Relaxed crystal structures

Rb2NaAsF6 (Fm-3m), relaxed in HSE06:
{"group": "Fm-3m", "cell": {"a": 8.713}, "sites": [["Rb", "8c", 0.25, 0.25, 0.25], ["Na", "4a", 0, 0, 0], ["As", "4b", 0.5, 0.5, 0.5], ["F", "24e", 0.2644, 0, 0]]}

Rb2KAlF6 (Fm-3m), relaxed in HSE06:
{"group": "Fm-3m", "cell": {"a": 8.732}, "sites": [["Rb", "8c", 0.25, 0.25, 0.25], ["K", "4a", 0, 0, 0], ["Al", "4b", 0.5, 0.5, 0.5], ["F", "24e", 0.2918, 0, 0]]}

Rb2KScF6 (Fm-3m), relaxed in HSE06:
{"group": "Fm-3m", "cell": {"a": 9.101}, "sites": [["Rb", "8c", 0.25, 0.25, 0.25], ["K", "4a", 0, 0, 0], ["Sc", "4b", 0.5, 0.5, 0.5], ["F", "24e", 0.2788, 0, 0]]}

Rb2KBF6 (Fm-3m), relaxed in HSE06:
{"group": "Fm-3m", "cell": {"a": 8.406}, "sites": [["Rb", "8c", 0.25, 0.25, 0.25], ["K", "4a", 0, 0, 0], ["B", "4b", 0.5, 0.5, 0.5], ["F", "24e", 0.3059, 0, 0]]}

RbK2AlF6 (Fm-3m), relaxed in HSE06:
{"group": "Fm-3m", "cell": {"a": 8.846}, "sites": [["K", "8c", 0.25, 0.25, 0.25], ["Rb", "4a", 0, 0, 0], ["Al", "4b", 0.5, 0.5, 0.5], ["F", "24e", 0.2952, 0, 0]]}

Rb2KAlF6 (I-4), relaxed in HSE06:
{"group": "I-4", "cell": {"a": 6.188, "c": 9.016}, "sites": [["Al", "2a", 0, 0, 0], ["Rb", "2b", 0, 0, 0.5], ["K", "2c", 0, 0.5, 0.25], ["Rb", "2d", 0, 0.5, 0.75], ["F", "4e", 0, 0, 0.2028], ["F", "8g", 0.2636, 0.1299, -0.0045]]}

Rb2KAlF6 (P-3m1), relaxed in HSE06:
{"group": "P-3m1", "cell": {"a": 6.153, "c": 6.507}, "sites": [["Al", "1a", 0, 0, 0], ["K", "1b", 0, 0, 0.5], ["Rb", "2d", "1/3", "2/3", 0.8764], ["F", "6i", 0.1386, -0.1386, 0.1635]]}
